Relaxed surfaces of MgY2Ag6 (I4/mmm)

Miller indices refer to the conventional cell with roughly a = 3.6 Å, c = 27.4 Å. A slab's termination, or an adsorbate's site, needn't be the most stable one. Unless it was free, the lattice is the bulk crystal's, which may come from another functional.

A (110) slab (24 Ag, 4 Mg and 8 Y atoms), relaxed in r2SCAN:
36
Lattice="5.0974 0 0 -2.5487 13.9902 0 0 0 22.9461" pbc="T T F"
Y 2.549 4.627 7.462
Y 0 9.363 7.462
Ag 2.548 1.437 7.746
Ag 0 6.284 7.655
Ag 2.549 7.706 7.655
Ag 0.001 12.553 7.746
Ag -0.001 2.886 7.812
Ag 2.55 11.105 7.812
Mg 0 0 7.853
Ag 2.55 3.024 10.11
Ag -0.002 10.966 10.11
Mg 2.549 0 10.182
Y 0.002 4.653 10.176
Ag 2.55 6.249 10.151
Ag -0.001 7.742 10.151
Y 2.547 9.337 10.176
Ag 0.002 1.483 10.381
Ag 2.547 12.507 10.381
Ag 2.551 1.483 12.565
Ag -0.002 12.507 12.565
Mg 0 0 12.764
Ag 0.002 3.024 12.836
Y 2.55 4.653 12.77
Ag 0.001 6.249 12.795
Ag 2.547 7.742 12.795
Y -0.002 9.337 12.77
Ag 2.547 10.966 12.836
Mg 2.549 0 15.093
Ag 2.548 2.886 15.135
Ag 0.001 11.105 15.135
Ag -0.001 1.437 15.2
Ag 2.549 12.553 15.2
Ag 2.549 6.284 15.291
Ag 0 7.706 15.291
Y 0 4.627 15.484
Y 2.549 9.363 15.484

A (001) slab (6 Ag, 1 Mg and 2 Y atoms), relaxed in r2SCAN with the first 3 atoms held:
9
Lattice="3.6044 0 0 0 3.6044 0 0 0 27.8336" pbc="T T F"
Y 1.802 1.802 12.255
Ag 0 0 13.939
Ag 1.802 1.802 15.351
Mg 0 0 7.788
Ag 1.802 1.802 9.078
Ag 0 0 10.563
Y 0 0 17.041
Ag 1.802 1.802 18.772
Ag 0 0 20.009

A (112) slab (30 Ag, 5 Mg and 10 Y atoms), relaxed in r2SCAN:
45
Lattice="5.0974 0 0 0 14.2205 0 0 0 27.584" pbc="T T F"
Ag 0 7.13 7.856
Y 2.549 8.893 7.886
Ag 0 10.492 8.438
Ag 2.549 11.893 8.722
Mg 0 13.308 8.926
Ag 2.549 0.47 9.224
Ag 0 1.916 9.408
Y 2.549 3.632 9.378
Ag 0 5.184 9.855
Ag 2.549 6.664 9.925
Y 0 8.267 10.443
Ag 2.549 9.911 10.761
Ag 0 11.399 11.153
Mg 2.549 12.823 11.436
Ag 0 0.047 11.642
Ag 2.549 1.585 11.8
Y 0 3.193 12.067
Ag 2.549 4.801 12.23
Ag 0 6.19 12.675
Y 2.549 7.78 12.957
Ag 0 9.462 13.276
Ag 2.549 10.88 13.536
Mg 0 12.393 13.792
Ag 2.549 13.907 14.048
Ag 0 1.105 14.308
Y 2.549 2.786 14.627
Ag 0 4.376 14.909
Ag 2.549 5.765 15.354
Y 0 7.373 15.517
Ag 2.549 8.982 15.784
Ag 0 10.52 15.942
Mg 2.549 11.963 16.148
Ag 0 13.387 16.431
Ag 2.549 0.655 16.823
Y 0 2.299 17.141
Ag 2.549 3.903 17.659
Ag 0 5.382 17.729
Y 2.549 6.934 18.206
Ag 0 8.65 18.176
Ag 2.549 10.096 18.36
Mg 0 11.479 18.658
Ag 2.549 12.894 18.862
Ag 0 0.075 19.146
Y 2.549 1.674 19.698
Ag 0 3.436 19.727

A (114) slab (60 Ag, 10 Mg and 20 Y atoms), relaxed in r2SCAN:
90
Lattice="10.1947 0 0 2.5487 14.8899 0 0 0 27.2734" pbc="T T F"
Ag 5.115 8.189 7.997
Mg 10.093 0.007 8.151
Ag 10.269 7.941 8.17
Ag 2.468 1.421 8.389
Y 2.496 9.826 8.394
Y 7.766 9.756 8.356
Ag 7.542 1.367 8.517
Ag 5.022 2.829 8.646
Ag 10.132 2.677 8.833
Y 2.432 4.437 9.036
Y 7.683 4.392 9.063
Ag 5.167 11.251 9.052
Ag 10.242 11.328 9.323
Ag 5.061 5.872 9.582
Ag 7.699 12.63 9.585
Ag 2.654 12.61 9.717
Ag 10.148 5.824 9.95
Ag 7.613 7.284 10.049
Mg 5.169 13.993 10.041
Ag 2.518 7.304 10.057
Ag 5.162 0.52 10.27
Mg 10.262 13.956 10.314
Y 5.061 8.791 10.741
Ag 0.119 0.414 10.905
Y 10.176 8.789 10.895
Ag 2.616 1.962 11.082
Ag 7.679 1.865 11.214
Ag 7.568 10.358 11.311
Ag 2.483 10.346 11.427
Y 5.127 3.504 11.475
Y 10.204 3.444 11.729
Ag 4.975 11.806 11.879
Ag 2.57 5.042 12.029
Ag 7.674 5.033 12.069
Ag 10.05 11.697 12.182
Mg 7.535 13.219 12.32
Ag 5.125 6.374 12.558
Mg 2.426 13.036 12.62
Ag 10.23 6.321 12.816
Ag 4.961 14.602 12.874
Ag 10.092 14.5 13.128
Y 2.566 7.864 13.218
Y 7.682 7.876 13.161
Ag 5.021 1.067 13.279
Ag 10.105 0.984 13.632
Ag 5.187 9.543 13.641
Ag 10.271 9.46 13.995
Y 2.531 2.663 14.055
Y 7.61 2.651 14.112
Ag 7.749 10.917 14.145
Ag 2.685 10.815 14.4
Ag 5.062 4.206 14.457
Ag 10.167 4.154 14.715
Mg 5.22 12.381 14.654
Mg 10.306 12.198 14.953
Ag 7.791 13.72 15.091
Ag 2.527 5.486 15.244
Ag 7.618 5.495 15.204
Ag 2.671 13.611 15.395
Y 5.088 7.083 15.544
Ag 2.615 0.182 15.847
Y 10.165 7.023 15.798
Ag 7.725 0.169 15.962
Ag 7.613 8.662 16.059
Ag 2.481 8.565 16.191
Y 5.117 1.738 16.379
Ag 4.978 10.113 16.368
Y 10.231 1.736 16.533
Ag 10.13 10.008 17.004
Mg 7.578 11.461 16.959
Ag 2.579 3.223 17.216
Ag 7.679 3.243 17.225
Mg 2.477 11.425 17.233
Ag 5.144 4.704 17.324
Ag 4.992 12.808 17.557
Ag 10.231 4.656 17.692
Ag 10.142 12.787 17.689
Ag 7.598 14.09 17.951
Y 2.666 6.091 18.237
Y 7.609 6.135 18.211
Ag 2.479 14.167 18.222
Ag 5.16 7.85 18.44
Ag 10.27 7.699 18.628
Ag 7.75 9.16 18.756
Y 2.602 0.701 18.88
Y 7.526 0.771 18.917
Ag 2.629 9.106 18.884
Ag 5.023 2.586 19.104
Mg 5.199 10.521 19.122
Ag 10.177 2.339 19.276
